Relaxed structures: Cmcm YSi(111) on R-3m AgInO2(01-12)

3 cells of YSi(111) on 4 of AgInO2(01-12), with [11-2] along [2-1-10]; the film is strained by −3.6% and −4.8% in the plane and +0.8% along its normal. The learned potential PET-MAD placed the film on the substrate, for up to three pairs of terminations. DFT then relaxed up to 6 Å on each side of the interface, with the rest of the substrate held and the rest of the film rigid, and the same atoms of each slab alone.

The interface (36 Ag, 36 In, 72 O, 30 Si and 30 Y atoms), relaxed in r2SCAN+rVV10:
204
Lattice="-6.5509 0 0 -3.2755 -13.1633 0 0 0 50.4" pbc="T T F"
O -6.552 -11.112 6.739
O -3.276 -11.112 6.739
O -6.552 -4.53 6.739
O -3.276 -4.53 6.739
Ag -6.55 -13.082 7.431
Ag -3.275 -13.082 7.431
In -8.189 -9.994 7.377
In -4.914 -9.994 7.377
Ag -6.55 -6.5 7.431
Ag -3.275 -6.5 7.431
In -4.914 -3.412 7.377
In -1.638 -3.412 7.377
O -6.551 -8.569 7.84
O -3.276 -8.569 7.84
O -6.551 -1.988 7.84
O -3.276 -1.988 7.84
O -8.188 -10.283 9.509
O -4.913 -10.283 9.509
O -4.913 -3.701 9.509
O -1.638 -3.701 9.509
In -6.551 -8.967 10.012
In -3.275 -8.967 10.012
In -6.551 -2.385 10.012
In -3.275 -2.385 10.012
Ag -8.186 -12.27 10.096
Ag -4.911 -12.27 10.096
Ag -4.911 -5.688 10.096
Ag -1.635 -5.688 10.096
O -8.188 -7.69 10.627
O -4.913 -7.69 10.627
O -4.913 -1.108 10.627
O -1.637 -1.108 10.627
O -6.551 -9.485 12.14
O -3.276 -9.485 12.14
O -6.551 -2.903 12.14
O -3.276 -2.903 12.14
Ag -6.551 -11.472 12.736
Ag -3.275 -11.472 12.736
In -8.189 -8.181 12.736
In -4.913 -8.181 12.736
Ag -6.551 -4.89 12.736
Ag -3.276 -4.89 12.736
In -4.913 -1.599 12.736
In -1.638 -1.599 12.736
O -6.551 -6.877 13.332
O -3.276 -6.877 13.332
O -6.551 -0.296 13.332
O -3.275 -0.296 13.332
O -8.189 -8.67 14.857
O -4.913 -8.67 14.857
O -4.913 -2.088 14.857
O -1.638 -2.088 14.857
Ag -8.189 -10.657 15.453
Ag -4.913 -10.657 15.453
In -6.551 -7.366 15.453
In -3.276 -7.366 15.453
Ag -4.913 -4.075 15.453
Ag -1.638 -4.075 15.453
In -6.551 -0.784 15.453
In -3.276 -0.784 15.453
O -8.189 -12.644 16.049
O -4.913 -12.644 16.049
O -4.913 -6.062 16.049
O -1.638 -6.062 16.049
O -6.551 -7.855 17.574
O -3.275 -7.855 17.574
O -6.551 -1.273 17.574
O -3.275 -1.273 17.574
In -8.189 -13.133 18.17
In -4.913 -13.133 18.17
Ag -6.551 -9.842 18.17
Ag -3.276 -9.842 18.17
In -4.913 -6.551 18.17
In -1.638 -6.551 18.17
Ag -6.551 -3.26 18.17
Ag -3.275 -3.26 18.17
O -6.551 -11.829 18.766
O -3.276 -11.829 18.766
O -6.551 -5.247 18.766
O -3.276 -5.247 18.766
O -8.189 -7.04 20.291
O -4.913 -7.04 20.291
O -4.913 -0.458 20.291
O -1.638 -0.458 20.291
In -6.551 -12.318 20.887
In -3.276 -12.318 20.887
Ag -8.189 -9.027 20.887
Ag -4.913 -9.027 20.887
In -6.551 -5.736 20.887
In -3.276 -5.736 20.887
Ag -4.913 -2.445 20.887
Ag -1.638 -2.445 20.887
O -8.189 -11.014 21.483
O -4.913 -11.014 21.483
O -4.913 -4.432 21.483
O -1.638 -4.432 21.483
O -6.551 -12.806 23.008
O -3.275 -12.806 23.008
O -6.551 -6.225 23.008
O -3.276 -6.225 23.008
In -8.189 -11.503 23.604
In -4.913 -11.503 23.604
Ag -6.551 -8.212 23.604
Ag -3.276 -8.212 23.604
In -4.913 -4.921 23.604
In -1.638 -4.921 23.604
Ag -6.551 -1.63 23.604
Ag -3.276 -1.63 23.604
O -6.551 -10.199 24.2
O -3.276 -10.199 24.2
O -6.551 -3.617 24.2
O -3.275 -3.617 24.2
O -8.196 -11.929 25.752
O -4.947 -11.921 25.758
O -4.884 -5.429 25.797
O -1.64 -5.438 25.785
Ag -4.966 -0.841 25.932
Ag -1.526 -0.84 25.864
In -6.587 -10.621 26.298
Ag -8.181 -7.45 26.297
In -6.532 -4.155 26.272
In -3.294 -10.677 26.39
Ag -4.96 -7.403 26.372
In -3.263 -4.087 26.367
O -1.539 -2.813 26.587
O -4.976 -2.804 26.666
O -8.178 -9.41 27.034
O -4.987 -9.393 26.957
Ag -3.132 -0.174 28.038
O -3.334 -11.066 28.551
O -3.222 -3.828 28.558
In -1.644 -2.352 28.667
In -4.862 -2.227 28.742
O -6.577 -11.203 28.896
In -4.986 -9.736 29.059
In -8.255 -9.7 29.171
Ag -5.431 -6.159 29.243
O -6.48 -3.607 29.168
Ag -3.695 -13.107 29.387
O -3.408 -8.42 29.584
O -6.536 -8.297 29.606
Ag -2.697 -5.536 29.94
Y -6.805 -12.527 30.777
O -1.862 -2.516 30.97
Y -6.738 -3.924 31.335
O -4.381 -1.378 31.4
Si -1.177 -1.065 31.541
Y -6.806 -7.574 31.64
Y -3.554 -8.31 31.706
Si -4.586 -5.633 31.67
Si -8.027 -10.216 31.847
Y -3.419 -3.031 32.449
Y -3.613 -11.833 32.54
Si -5.768 -10.117 32.536
Si -2.307 -5.71 32.53
Si -5.641 -1.184 32.542
Si -5.887 -2.917 34.256
Si -5.909 -11.688 34.383
Si -2.584 -7.3 34.368
Y -4.784 -5.538 34.493
Y -8.081 -9.87 34.62
Y -1.524 -1.104 34.65
Y -4.819 -8.999 35.171
Y -1.525 -4.599 35.178
Y -4.831 -0.233 35.21
Si -3.724 -11.581 35.413
Si -6.974 -7.215 35.369
Si -3.702 -2.827 35.374
Si -7.166 -8.868 37.176
Si -3.89 -4.481 37.176
Si -0.615 -0.093 37.176
Y -6.041 -11.458 37.36
Y -2.766 -7.07 37.36
Y -6.041 -2.683 37.36
Y -2.808 -10.551 37.987
Y -6.083 -6.163 37.987
Y -2.808 -1.776 37.987
Si -8.236 -13.142 38.167
Si -4.961 -8.754 38.167
Si -1.685 -4.367 38.167
Si -5.154 -10.409 39.937
Si -1.879 -6.022 39.937
Si -5.154 -1.634 39.937
Y -4.042 -13.005 40.123
Y -7.317 -8.617 40.123
Y -4.042 -4.229 40.123
Y -7.351 -12.098 40.752
Y -4.075 -7.71 40.752
Y -7.351 -3.323 40.752
Si -2.968 -10.309 40.937
Si -6.243 -5.921 40.937
Si -2.968 -1.533 40.937
Si -3.127 -11.95 42.772
Si -6.403 -7.563 42.772
Si -3.127 -3.175 42.772
Y -5.351 -10.193 42.853
Y -2.075 -5.806 42.853
Y -5.351 -1.418 42.853
Y -8.621 -9.333 43.531
Y -5.345 -4.946 43.531
Y -2.07 -0.558 43.531
Si -7.515 -11.986 43.763
Si -4.239 -7.599 43.763
Si -0.964 -3.211 43.763

The strained slab of Cmcm YSi(111) alone (30 Si and 30 Y atoms), relaxed in r2SCAN+rVV10:
60
Lattice="-6.5509 0 0 -3.2755 -13.1633 0 0 0 25.6" pbc="T T F"
Si -7.86 -9.976 6.658
Si -4.585 -5.588 6.658
Si -1.31 -1.2 6.658
Y -6.79 -12.639 6.894
Y -3.514 -8.252 6.894
Y -6.79 -3.864 6.894
Y -3.49 -11.787 7.587
Y -6.766 -7.399 7.587
Y -3.49 -3.011 7.587
Si -5.715 -10.048 7.665
Si -2.44 -5.66 7.665
Si -5.715 -1.273 7.665
Si -5.889 -11.698 9.519
Si -2.614 -7.31 9.519
Si -5.889 -2.922 9.519
Y -8.04 -9.897 9.676
Y -4.764 -5.509 9.676
Y -1.489 -1.122 9.676
Y -4.809 -9.001 10.319
Y -1.534 -4.614 10.319
Y -4.809 -0.226 10.319
Si -3.684 -11.585 10.506
Si -6.96 -7.197 10.506
Si -3.684 -2.809 10.506
Si -7.143 -8.871 12.308
Si -3.867 -4.483 12.308
Si -0.592 -0.095 12.308
Y -6.018 -11.461 12.492
Y -2.743 -7.073 12.492
Y -6.018 -2.685 12.492
Y -2.785 -10.553 13.118
Y -6.06 -6.166 13.118
Y -2.785 -1.778 13.118
Si -8.213 -13.144 13.299
Si -4.938 -8.757 13.299
Si -1.662 -4.369 13.299
Si -5.131 -10.412 15.069
Si -1.856 -6.024 15.069
Si -5.131 -1.636 15.069
Y -4.019 -13.007 15.255
Y -7.294 -8.619 15.255
Y -4.019 -4.231 15.255
Y -7.328 -12.101 15.884
Y -4.052 -7.713 15.884
Y -7.328 -3.325 15.884
Si -2.945 -10.311 16.069
Si -6.22 -5.923 16.069
Si -2.945 -1.536 16.069
Si -3.104 -11.953 17.904
Si -6.38 -7.565 17.904
Si -3.104 -3.177 17.904
Y -5.328 -10.196 17.985
Y -2.053 -5.808 17.985
Y -5.328 -1.42 17.985
Y -8.598 -9.336 18.663
Y -5.322 -4.948 18.663
Y -2.047 -0.56 18.663
Si -7.492 -11.989 18.895
Si -4.216 -7.601 18.895
Si -0.941 -3.213 18.895
